Relaxed structures from a DFT study of interstitial B at the 1/2⟨110⟩ edge dislocation in Rh (Fm-3m)

They can include metastable forms and reference structures, such as a clean host or a free molecule. Learned potentials proposed many of the starting structures, and made any amorphous part.

The defect in the dipole's cell (BRh744), relaxed in PBEsol with the first 498 atoms held:
745
Lattice="41.6992 0 0 0.0692 26.1953 2.3156 0 0 9.2623" pbc="T T T"
Rh 16.78 1.034 0.742
Rh 14 1.176 0.719
Rh 0.006 1.285 0.7
Rh 11.214 1.309 0.691
Rh 2.791 1.379 0.671
Rh 5.601 1.407 0.656
Rh 8.422 1.389 0.664
Rh 22.491 7.32 0.716
Rh 25.157 7.276 0.715
Rh 27.825 7.275 0.715
Rh 30.493 7.317 0.715
Rh 19.832 7.403 0.717
Rh 33.156 7.396 0.716
Rh 17.188 7.516 0.725
Rh 35.806 7.503 0.72
Rh 38.43 7.634 0.739
Rh 22.314 0.795 0.788
Rh 19.55 0.901 0.766
Rh 14.578 7.658 0.751
Rh 12.017 7.824 0.811
Rh 41.007 7.792 0.788
Rh 1.848 7.905 0.868
Rh 4.384 7.889 0.949
Rh 9.481 7.899 0.9
Rh 6.939 7.875 0.963
Rh 7.033 3.547 1.344
Rh 12.718 3.399 1.441
Rh 1.308 3.503 1.411
Rh 9.903 3.521 1.391
Rh 4.162 3.551 1.354
Rh 23.738 2.932 1.529
Rh 26.478 2.904 1.532
Rh 20.998 3.008 1.517
Rh 18.252 3.119 1.499
Rh 37.447 3.234 1.481
Rh 15.493 3.253 1.474
Rh 40.213 3.371 1.452
Rh 21.224 9.548 1.485
Rh 23.859 9.484 1.477
Rh 26.498 9.463 1.474
Rh 29.138 9.481 1.477
Rh 18.597 9.649 1.496
Rh 15.987 9.783 1.515
Rh 37.022 9.764 1.509
Rh 13.395 9.936 1.548
Rh 39.62 9.91 1.537
Rh 21.361 16.123 1.467
Rh 18.775 16.253 1.508
Rh 16.181 16.405 1.539
Rh 0.509 10.043 1.577
Rh 3.093 10.103 1.615
Rh 5.663 10.103 1.632
Rh 8.229 10.099 1.623
Rh 10.809 10.058 1.59
Rh 13.569 16.535 1.557
Rh 10.941 16.633 1.568
Rh 3.026 16.684 1.574
Rh 5.665 16.708 1.577
Rh 8.304 16.691 1.575
Rh 5.607 5.671 1.94
Rh 2.731 5.662 2.002
Rh 8.459 5.662 1.965
Rh 11.401 5.601 2.108
Rh 16.992 5.339 2.244
Rh 35.967 5.327 2.25
Rh 14.24 5.472 2.208
Rh 38.702 5.452 2.223
Rh 41.498 5.583 2.156
Rh 22.575 11.704 2.241
Rh 25.194 11.664 2.229
Rh 20.159 18.365 2.249
Rh 7.062 25.436 2.25
Rh 22.426 5.138 2.272
Rh 25.132 5.09 2.277
Rh 27.836 5.09 2.277
Rh 30.541 5.136 2.273
Rh 19.714 5.225 2.262
Rh 33.25 5.219 2.264
Rh 19.958 11.789 2.258
Rh 17.351 11.916 2.278
Rh 14.754 12.065 2.305
Rh 12.157 12.201 2.336
Rh 40.862 12.181 2.328
Rh 17.592 18.531 2.305
Rh 14.976 18.669 2.328
Rh 1.667 18.846 2.336
Rh 12.33 18.779 2.334
Rh 4.334 18.893 2.336
Rh 7.002 18.897 2.336
Rh 9.669 18.858 2.336
Rh 18.145 25.012 2.33
Rh 15.367 25.154 2.306
Rh 12.598 25.284 2.283
Rh 1.52 25.368 2.266
Rh 4.286 25.429 2.251
Rh 9.834 25.385 2.261
Rh 1.765 12.274 2.36
Rh 4.365 12.309 2.383
Rh 6.959 12.308 2.386
Rh 9.555 12.281 2.368
Rh 20.931 24.876 2.357
Rh 15.391 1.105 3.046
Rh 12.607 1.247 3.021
Rh 40.314 1.221 3.028
Rh 1.398 1.339 3
Rh 4.191 1.401 2.976
Rh 7.014 1.404 2.972
Rh 9.82 1.358 2.991
Rh 23.824 7.293 3.031
Rh 26.491 7.27 3.03
Rh 29.16 7.291 3.031
Rh 21.16 7.357 3.032
Rh 31.826 7.352 3.031
Rh 34.484 7.447 3.033
Rh 18.507 7.456 3.035
Rh 15.878 7.583 3.05
Rh 37.122 7.566 3.042
Rh 21.312 13.932 3.018
Rh 20.932 0.843 3.093
Rh 23.698 0.76 3.112
Rh 18.166 0.966 3.069
Rh 13.291 7.742 3.093
Rh 39.725 7.71 3.074
Rh 0.58 7.864 3.14
Rh 18.713 14.05 3.051
Rh 16.117 14.2 3.079
Rh 13.514 14.338 3.102
Rh 0.423 14.427 3.116
Rh 10.9 14.44 3.12
Rh 3.044 14.491 3.131
Rh 5.663 14.512 3.139
Rh 8.281 14.496 3.134
Rh 16.527 20.783 3.133
Rh 13.798 20.905 3.111
Rh 11.084 21.003 3.098
Rh 2.967 21.057 3.092
Rh 5.671 21.086 3.089
Rh 8.376 21.067 3.091
Rh 3.115 7.908 3.229
Rh 10.748 7.88 3.169
Rh 19.302 20.645 3.183
Rh 5.66 7.875 3.282
Rh 8.213 7.888 3.255
Rh 2.727 3.541 3.696
Rh 5.598 3.55 3.658
Rh 8.47 3.543 3.677
Rh 11.318 3.47 3.736
Rh 25.108 2.911 3.847
Rh 22.369 2.965 3.84
Rh 19.627 3.06 3.824
Rh 16.875 3.184 3.803
Rh 14.108 3.325 3.774
Rh 38.828 3.302 3.783
Rh 41.604 3.441 3.75
Rh 22.541 9.511 3.796
Rh 25.179 9.468 3.791
Rh 27.818 9.467 3.79
Rh 19.909 9.594 3.805
Rh 17.29 9.713 3.82
Rh 38.323 9.835 3.837
Rh 14.689 9.859 3.846
Rh 20.069 16.18 3.804
Rh 17.48 16.331 3.841
Rh 1.567 23.199 3.843
Rh 9.782 23.215 3.841
Rh 4.304 23.256 3.836
Rh 7.043 23.263 3.835
Rh 12.102 10.006 3.884
Rh 40.914 9.983 3.872
Rh 1.802 10.084 3.913
Rh 4.38 10.106 3.942
Rh 6.945 10.101 3.946
Rh 9.517 10.087 3.924
Rh 14.877 16.474 3.865
Rh 12.256 16.589 3.879
Rh 1.706 16.656 3.886
Rh 4.346 16.701 3.892
Rh 6.985 16.704 3.892
Rh 9.623 16.667 3.887
Rh 20.824 22.717 3.941
Rh 18.038 22.864 3.904
Rh 15.274 23.003 3.876
Rh 12.524 23.124 3.856
Rh 9.921 5.642 4.338
Rh 4.181 5.672 4.271
Rh 7.027 5.668 4.258
Rh 1.252 5.631 4.398
Rh 15.623 5.404 4.545
Rh 12.839 5.542 4.488
Rh 40.089 5.519 4.515
Rh 21.428 18.301 4.524
Rh 23.779 5.109 4.591
Rh 26.484 5.084 4.593
Rh 29.188 5.107 4.591
Rh 21.071 5.178 4.583
Rh 31.895 5.173 4.585
Rh 18.355 5.279 4.57
Rh 34.607 5.27 4.573
Rh 37.33 5.388 4.554
Rh 21.266 11.741 4.565
Rh 23.885 11.679 4.55
Rh 18.653 11.848 4.583
Rh 16.052 11.989 4.606
Rh 13.456 12.138 4.636
Rh 18.882 18.449 4.597
Rh 16.289 18.604 4.635
Rh 13.655 18.728 4.648
Rh 16.755 25.083 4.633
Rh 13.981 25.221 4.61
Rh 0.14 25.319 4.592
Rh 11.216 25.34 4.587
Rh 2.901 25.405 4.573
Rh 5.673 25.44 4.565
Rh 8.449 25.417 4.569
Rh 0.464 12.235 4.659
Rh 10.856 12.248 4.668
Rh 3.066 12.298 4.689
Rh 5.662 12.311 4.703
Rh 8.256 12.3 4.695
Rh 11.001 18.823 4.651
Rh 3 18.874 4.652
Rh 5.669 18.9 4.652
Rh 8.336 18.883 4.652
Rh 22.324 24.823 4.688
Rh 19.538 24.941 4.658
Rh 0.006 1.285 5.331
Rh 11.214 1.309 5.322
Rh 2.791 1.379 5.302
Rh 5.601 1.407 5.287
Rh 8.422 1.389 5.295
Rh 22.491 7.32 5.347
Rh 25.157 7.276 5.346
Rh 27.825 7.275 5.346
Rh 30.493 7.317 5.347
Rh 19.832 7.403 5.348
Rh 33.156 7.396 5.347
Rh 22.613 13.896 5.318
Rh 20.012 13.984 5.35
Rh 22.314 0.795 5.419
Rh 19.55 0.901 5.397
Rh 16.78 1.034 5.373
Rh 14 1.176 5.35
Rh 17.188 7.516 5.356
Rh 35.806 7.503 5.351
Rh 38.43 7.634 5.37
Rh 14.578 7.658 5.382
Rh 12.017 7.824 5.443
Rh 41.007 7.792 5.419
Rh 17.415 14.124 5.381
Rh 14.817 14.272 5.407
Rh 12.208 14.394 5.427
Rh 1.733 14.465 5.44
Rh 9.59 14.474 5.443
Rh 15.16 20.847 5.436
Rh 1.614 21.026 5.41
Rh 9.729 21.04 5.409
Rh 12.44 20.958 5.419
Rh 4.32 21.077 5.406
Rh 7.023 21.083 5.405
Rh 1.848 7.905 5.5
Rh 9.481 7.899 5.531
Rh 4.354 14.506 5.452
Rh 6.972 14.509 5.454
Rh 17.906 20.715 5.468
Rh 4.384 7.889 5.58
Rh 6.939 7.875 5.594
Rh 20.728 20.582 5.555
Rh 1.308 3.503 6.042
Rh 7.033 3.547 5.975
Rh 9.903 3.521 6.022
Rh 4.162 3.551 5.985
Rh 20.998 3.008 6.148
Rh 18.252 3.119 6.13
Rh 37.447 3.234 6.112
Rh 15.493 3.252 6.105
Rh 12.718 3.399 6.072
Rh 40.213 3.371 6.083
Rh 21.224 9.548 6.116
Rh 23.859 9.484 6.108
Rh 26.498 9.463 6.105
Rh 29.138 9.481 6.108
Rh 18.597 9.649 6.127
Rh 15.987 9.783 6.147
Rh 37.022 9.764 6.14
Rh 21.361 16.123 6.098
Rh 18.775 16.253 6.139
Rh 5.673 23.266 6.15
Rh 23.738 2.932 6.16
Rh 26.478 2.904 6.163
Rh 13.395 9.936 6.179
Rh 39.62 9.91 6.169
Rh 0.509 10.043 6.208
Rh 3.093 10.103 6.246
Rh 10.809 10.058 6.221
Rh 16.181 16.405 6.17
Rh 13.569 16.535 6.188
Rh 10.941 16.633 6.199
Rh 3.026 16.684 6.205
Rh 5.665 16.708 6.208
Rh 8.304 16.691 6.206
Rh 19.427 22.79 6.237
Rh 16.654 22.935 6.205
Rh 13.897 23.066 6.181
Rh 2.935 23.233 6.154
Rh 8.413 23.245 6.153
Rh 11.152 23.174 6.163
Rh 5.663 10.103 6.263
Rh 8.229 10.099 6.254
Rh 2.731 5.662 6.633
Rh 5.607 5.671 6.571
Rh 8.459 5.662 6.597
Rh 11.401 5.601 6.739
Rh 14.24 5.472 6.839
Rh 41.498 5.583 6.787
Rh 22.426 5.138 6.903
Rh 25.132 5.09 6.908
Rh 27.836 5.09 6.908
Rh 30.541 5.136 6.904
Rh 19.714 5.225 6.893
Rh 33.25 5.219 6.895
Rh 16.992 5.339 6.875
Rh 35.967 5.327 6.881
Rh 38.702 5.452 6.854
Rh 22.575 11.704 6.872
Rh 25.194 11.664 6.86
Rh 19.958 11.789 6.889
Rh 17.351 11.916 6.909
Rh 14.754 12.065 6.936
Rh 20.159 18.365 6.88
Rh 17.592 18.531 6.936
Rh 15.367 25.154 6.937
Rh 12.598 25.284 6.914
Rh 1.52 25.368 6.897
Rh 4.286 25.429 6.883
Rh 7.062 25.436 6.881
Rh 9.834 25.385 6.892
Rh 12.157 12.201 6.967
Rh 40.862 12.181 6.959
Rh 1.765 12.274 6.991
Rh 4.365 12.309 7.014
Rh 6.959 12.308 7.017
Rh 9.555 12.281 6.999
Rh 14.976 18.669 6.959
Rh 1.667 18.846 6.967
Rh 12.33 18.779 6.965
Rh 4.334 18.893 6.967
Rh 7.002 18.897 6.967
Rh 9.669 18.858 6.967
Rh 20.931 24.876 6.988
Rh 18.145 25.012 6.961
Rh 1.398 1.339 7.631
Rh 4.191 1.401 7.607
Rh 7.014 1.404 7.603
Rh 9.82 1.358 7.622
Rh 21.312 13.932 7.649
Rh 20.932 0.843 7.724
Rh 23.698 0.76 7.743
Rh 18.166 0.966 7.7
Rh 15.391 1.105 7.677
Rh 12.607 1.247 7.652
Rh 40.314 1.221 7.659
Rh 23.824 7.293 7.662
Rh 26.491 7.27 7.661
Rh 29.16 7.291 7.662
Rh 21.16 7.357 7.663
Rh 31.826 7.352 7.662
Rh 34.484 7.447 7.663
Rh 18.507 7.456 7.666
Rh 15.878 7.583 7.681
Rh 37.122 7.566 7.673
Rh 13.291 7.742 7.723
Rh 39.725 7.71 7.705
Rh 18.713 14.05 7.682
Rh 16.117 14.2 7.711
Rh 13.514 14.338 7.733
Rh 0.423 14.427 7.747
Rh 13.798 20.905 7.742
Rh 11.084 21.003 7.729
Rh 2.967 21.057 7.723
Rh 5.671 21.086 7.721
Rh 8.376 21.067 7.722
Rh 0.58 7.864 7.771
Rh 10.748 7.88 7.8
Rh 10.9 14.44 7.751
Rh 3.044 14.491 7.762
Rh 5.663 14.512 7.77
Rh 8.281 14.496 7.765
Rh 19.302 20.645 7.814
Rh 16.527 20.783 7.764
Rh 3.115 7.909 7.86
Rh 5.66 7.875 7.913
Rh 8.213 7.888 7.885
Rh 2.727 3.541 8.327
Rh 5.598 3.55 8.288
Rh 8.47 3.543 8.308
Rh 16.874 3.183 8.434
Rh 14.108 3.325 8.405
Rh 38.828 3.302 8.414
Rh 41.604 3.441 8.381
Rh 11.318 3.469 8.366
Rh 22.541 9.511 8.427
Rh 25.179 9.468 8.421
Rh 27.818 9.467 8.421
Rh 19.909 9.594 8.436
Rh 20.069 16.18 8.434
Rh 25.108 2.911 8.478
Rh 22.369 2.965 8.471
Rh 19.627 3.06 8.455
Rh 17.29 9.713 8.451
Rh 38.323 9.835 8.468
Rh 14.689 9.859 8.477
Rh 12.102 10.006 8.515
Rh 40.914 9.983 8.503
Rh 1.802 10.084 8.544
Rh 17.48 16.331 8.471
Rh 14.877 16.474 8.496
Rh 12.256 16.589 8.51
Rh 1.706 16.656 8.517
Rh 4.346 16.701 8.523
Rh 6.985 16.704 8.523
Rh 9.623 16.667 8.518
Rh 18.038 22.864 8.535
Rh 15.274 23.003 8.507
Rh 12.524 23.124 8.487
Rh 1.567 23.199 8.474
Rh 9.782 23.215 8.472
Rh 4.304 23.256 8.467
Rh 7.043 23.263 8.466
Rh 4.38 10.106 8.573
Rh 6.945 10.101 8.577
Rh 9.517 10.087 8.555
Rh 20.824 22.717 8.572
Rh 4.181 5.672 8.902
Rh 7.027 5.668 8.889
Rh 1.251 5.631 9.029
Rh 9.921 5.642 8.969
Rh 12.839 5.542 9.119
Rh 40.089 5.519 9.145
Rh 23.779 5.109 9.221
Rh 26.484 5.084 9.224
Rh 29.188 5.107 9.222
Rh 21.071 5.178 9.214
Rh 31.895 5.173 9.216
Rh 18.355 5.279 9.201
Rh 34.607 5.27 9.204
Rh 15.623 5.404 9.176
Rh 37.33 5.388 9.185
Rh 21.266 11.741 9.196
Rh 23.885 11.679 9.181
Rh 18.653 11.848 9.214
Rh 16.052 11.989 9.237
Rh 21.428 18.301 9.155
Rh 18.882 18.449 9.228
Rh 13.981 25.221 9.241
Rh 0.14 25.319 9.223
Rh 11.216 25.34 9.218
Rh 2.901 25.405 9.204
Rh 5.673 25.44 9.196
Rh 8.449 25.417 9.2
Rh 13.456 12.138 9.266
Rh 0.464 12.235 9.29
Rh 10.856 12.248 9.299
Rh 3.066 12.298 9.32
Rh 5.662 12.311 9.334
Rh 8.256 12.3 9.326
Rh 16.289 18.604 9.266
Rh 13.655 18.728 9.279
Rh 11.001 18.823 9.282
Rh 3 18.874 9.282
Rh 5.669 18.9 9.283
Rh 8.336 18.883 9.282
Rh 22.324 24.823 9.319
Rh 19.538 24.941 9.289
Rh 16.755 25.083 9.264
Rh 22.613 13.896 9.949
Rh 20.012 13.984 9.981
Rh 17.415 14.124 10.012
Rh 14.817 14.272 10.038
Rh 1.614 21.026 10.041
Rh 9.729 21.04 10.04
Rh 12.44 20.958 10.05
Rh 4.32 21.078 10.036
Rh 7.023 21.083 10.036
Rh 12.208 14.394 10.057
Rh 1.733 14.465 10.071
Rh 4.354 14.506 10.083
Rh 6.972 14.509 10.085
Rh 9.59 14.474 10.074
Rh 17.906 20.715 10.099
Rh 15.16 20.847 10.066
Rh 20.728 20.582 10.186
Rh 16.654 22.935 10.836
Rh 13.897 23.066 10.812
Rh 2.935 23.233 10.785
Rh 8.413 23.245 10.784
Rh 11.152 23.174 10.794
Rh 5.673 23.266 10.781
Rh 19.427 22.79 10.867
Rh 36.153 1.021 0.743
Rh 38.926 1.155 0.722
Rh 25.078 0.745 0.802
Rh 27.854 0.744 0.802
Rh 30.627 0.786 0.787
Rh 33.385 0.886 0.764
Rh 23.942 16.071 1.432
Rh 26.51 16.067 1.42
Rh 29.078 16.062 1.434
Rh 29.217 2.93 1.529
Rh 31.952 3 1.518
Rh 34.693 3.107 1.5
Rh 31.776 9.538 1.485
Rh 34.408 9.635 1.492
Rh 31.668 16.108 1.472
Rh 34.265 16.219 1.51
Rh 36.855 16.384 1.534
Rh 39.464 16.515 1.554
Rh 0.391 16.618 1.566
Rh 25.231 18.288 2.096
Rh 27.784 18.289 2.099
Rh 27.811 11.658 2.229
Rh 30.432 11.693 2.241
Rh 22.694 18.27 2.165
Rh 30.323 18.254 2.151
Rh 32.879 18.338 2.215
Rh 33.053 11.773 2.257
Rh 35.665 11.895 2.275
Rh 38.265 12.042 2.299
Rh 35.47 18.511 2.292
Rh 38.077 18.649 2.322
Rh 40.714 18.761 2.331
Rh 34.924 25.004 2.323
Rh 37.697 25.139 2.304
Rh 40.461 25.264 2.286
Rh 23.712 24.792 2.387
Rh 26.521 24.774 2.4
Rh 29.334 24.79 2.39
Rh 32.13 24.858 2.353
Rh 23.912 13.872 2.99
Rh 26.507 13.857 2.98
Rh 29.1 13.861 2.99
Rh 31.705 13.914 3.018
Rh 34.31 14.027 3.049
Rh 34.006 20.727 3.05
Rh 26.464 0.741 3.122
Rh 29.245 0.756 3.111
Rh 32.007 0.83 3.091
Rh 34.767 0.951 3.067
Rh 37.542 1.092 3.051
Rh 36.907 14.181 3.075
Rh 39.51 14.318 3.096
Rh 36.616 20.759 3.122
Rh 39.28 20.888 3.103
Rh 0.271 20.987 3.096
Rh 22.193 20.537 3.32
Rh 30.635 20.56 3.337
Rh 25.077 20.502 3.421
Rh 27.864 20.502 3.431
Rh 25.226 16.066 3.738
Rh 27.789 16.06 3.74
B 32.469 19.756 3.748
Rh 27.848 2.912 3.847
Rh 30.585 2.96 3.84
Rh 33.322 3.051 3.824
Rh 36.068 3.169 3.807
Rh 30.458 9.504 3.796
Rh 33.094 9.583 3.804
Rh 35.718 9.695 3.815
Rh 22.652 16.086 3.763
Rh 30.362 16.056 3.754
Rh 32.96 16.138 3.807
Rh 35.548 16.316 3.836
Rh 38.154 16.454 3.862
Rh 40.774 16.571 3.876
Rh 32.234 22.676 3.923
Rh 35.052 22.882 3.916
Rh 37.799 22.993 3.872
Rh 40.535 23.107 3.856
Rh 23.651 22.636 4.001
Rh 26.494 22.637 4.031
Rh 29.312 22.663 4.025
Rh 23.957 18.272 4.441
Rh 26.503 18.289 4.404
Rh 29.038 18.278 4.433
Rh 26.503 11.658 4.543
Rh 29.121 11.672 4.55
Rh 31.743 11.728 4.565
Rh 34.361 11.831 4.582
Rh 36.965 11.968 4.601
Rh 39.563 12.114 4.628
Rh 31.535 18.197 4.582
Rh 34.155 18.447 4.606
Rh 36.749 18.588 4.631
Rh 39.387 18.708 4.645
Rh 0.339 18.807 4.65
Rh 36.32 25.079 4.633
Rh 39.081 25.205 4.612
Rh 25.112 24.779 4.713
Rh 27.915 24.79 4.719
Rh 30.74 24.807 4.685
Rh 33.519 24.919 4.651
Rh 25.211 13.862 5.298
Rh 27.804 13.859 5.299
Rh 30.402 13.881 5.32
Rh 25.077 0.745 5.435
Rh 27.856 0.742 5.434
Rh 30.625 0.79 5.419
Rh 33.386 0.891 5.392
Rh 36.151 1.019 5.373
Rh 38.927 1.156 5.355
Rh 33.008 13.962 5.352
Rh 35.608 14.108 5.378
Rh 38.207 14.251 5.402
Rh 40.815 14.377 5.422
Rh 37.912 20.831 5.426
Rh 40.614 20.94 5.416
Rh 35.181 20.715 5.465
Rh 32.273 20.592 5.645
Rh 23.657 20.51 5.705
Rh 26.496 20.501 5.747
Rh 29.309 20.51 5.732
Rh 31.953 3.001 6.149
Rh 34.694 3.108 6.132
Rh 31.776 9.539 6.115
Rh 34.408 9.636 6.124
Rh 23.943 16.07 6.063
Rh 26.512 16.066 6.052
Rh 29.083 16.067 6.064
Rh 31.671 16.08 6.122
Rh 34.254 16.241 6.135
Rh 29.216 2.931 6.16
Rh 36.85 16.387 6.167
Rh 39.461 16.516 6.185
Rh 0.39 16.618 6.197
Rh 33.624 22.773 6.231
Rh 36.417 22.928 6.202
Rh 39.162 23.051 6.18
Rh 0.201 23.157 6.165
Rh 25.079 22.631 6.34
Rh 27.922 22.639 6.347
Rh 22.229 22.661 6.285
Rh 30.782 22.655 6.288
Rh 25.233 18.287 6.727
Rh 27.788 18.286 6.731
Rh 22.695 18.27 6.797
Rh 30.331 18.265 6.819
Rh 27.812 11.661 6.861
Rh 30.433 11.695 6.874
Rh 33.053 11.773 6.889
Rh 35.664 11.899 6.906
Rh 38.265 12.041 6.929
Rh 32.879 18.333 6.906
Rh 35.445 18.521 6.93
Rh 37.697 25.141 6.938
Rh 40.46 25.265 6.918
Rh 38.067 18.65 6.954
Rh 40.71 18.761 6.962
Rh 23.712 24.792 7.019
Rh 26.517 24.777 7.035
Rh 29.337 24.79 7.02
Rh 32.126 24.862 6.985
Rh 34.914 24.997 6.954
Rh 23.913 13.873 7.621
Rh 26.508 13.859 7.612
Rh 29.104 13.868 7.623
Rh 29.242 0.758 7.743
Rh 32.006 0.833 7.722
Rh 34.768 0.953 7.698
Rh 37.538 1.087 7.679
Rh 31.707 13.912 7.656
Rh 34.31 14.035 7.679
Rh 36.908 14.18 7.706
Rh 39.511 14.316 7.727
Rh 36.547 20.769 7.744
Rh 39.258 20.888 7.734
Rh 0.264 20.987 7.728
Rh 26.467 0.737 7.751
Rh 33.773 20.622 7.813
Rh 22.194 20.536 7.951
Rh 30.782 20.531 7.99
Rh 25.092 20.501 8.052
Rh 27.913 20.502 8.057
Rh 36.069 3.17 8.438
Rh 30.457 9.504 8.427
Rh 33.093 9.583 8.435
Rh 35.718 9.697 8.446
Rh 22.654 16.087 8.394
Rh 25.228 16.067 8.369
Rh 27.795 16.064 8.371
Rh 30.371 16.076 8.402
Rh 32.961 16.161 8.442
Rh 27.847 2.912 8.478
Rh 30.584 2.96 8.471
Rh 33.322 3.05 8.457
Rh 35.553 16.312 8.468
Rh 38.156 16.453 8.492
Rh 40.774 16.57 8.507
Rh 35.027 22.854 8.521
Rh 37.787 22.99 8.503
Rh 40.531 23.106 8.487
Rh 23.654 22.633 8.631
Rh 29.359 22.638 8.637
Rh 32.224 22.697 8.568
Rh 26.507 22.631 8.664
Rh 26.512 18.293 9.033
Rh 23.963 18.273 9.071
Rh 29.063 18.269 9.075
Rh 26.503 11.658 9.174
Rh 29.122 11.673 9.181
Rh 31.743 11.728 9.198
Rh 34.36 11.831 9.212
Rh 36.965 11.969 9.232
Rh 31.606 18.301 9.162
Rh 34.163 18.431 9.23
Rh 39.079 25.203 9.242
Rh 39.564 12.113 9.259
Rh 36.76 18.585 9.255
Rh 39.39 18.708 9.273
Rh 0.34 18.807 9.28
Rh 25.115 24.776 9.344
Rh 27.93 24.777 9.345
Rh 30.736 24.814 9.32
Rh 33.525 24.931 9.277
Rh 36.309 25.069 9.26
Rh 25.211 13.862 9.929
Rh 27.805 13.86 9.93
Rh 30.405 13.886 9.951
Rh 33.01 13.967 9.981
Rh 35.611 14.099 10.007
Rh 38.21 14.249 10.032
Rh 35.211 20.691 10.036
Rh 40.615 20.94 10.046
Rh 40.816 14.375 10.052
Rh 37.916 20.83 10.051
Rh 32.286 20.589 10.211
Rh 23.656 20.509 10.334
Rh 29.32 20.506 10.334
Rh 26.496 20.501 10.374
Rh 33.629 22.799 10.835
Rh 36.411 22.923 10.829
Rh 39.163 23.051 10.81
Rh 0.201 23.157 10.795
Rh 22.229 22.662 10.915
Rh 30.786 22.657 10.921
Rh 25.078 22.629 10.969
Rh 27.93 22.632 10.971
